Relaxed surfaces of RuS (P63/mmc)

Miller indices refer to the conventional cell with roughly a = 3.4 Å, c = 5.8 Å. A slab's termination, or an adsorbate's site, needn't be the most stable one. Unless it was free, the lattice is the bulk crystal's, which may come from another functional.

A (10-12) slab (14 Ru and 14 S atoms), relaxed in r2SCAN with the first 10 atoms held:
28
Lattice="3.4841 0 0 0 8.1427 0 0 0 27.25" pbc="T T F"
Ru 1.742 1.434 11.599
Ru 0 5.506 11.599
S 1.742 7.169 11.937
S 0 1.607 13.287
Ru 1.742 3.27 13.625
Ru 0 7.341 13.625
S 0 4.933 13.963
S 1.742 7.513 15.313
Ru 0 1.034 15.651
Ru 1.742 5.105 15.651
S 1.742 0.188 6.812
S 1.742 3.082 7.355
Ru 0 1.549 7.711
Ru 1.742 4.915 8.623
Ru 1.742 7.71 8.954
S 0 6.172 9.305
S 0 1.062 9.912
Ru 0 3.284 9.946
S 1.742 3.925 11.357
S 1.742 2.614 15.893
Ru 0 3.255 17.304
S 0 5.478 17.338
S 0 0.367 17.945
Ru 1.742 6.972 18.296
Ru 1.742 1.624 18.627
Ru 0 4.99 19.539
S 1.742 3.457 19.895
S 1.742 6.352 20.438
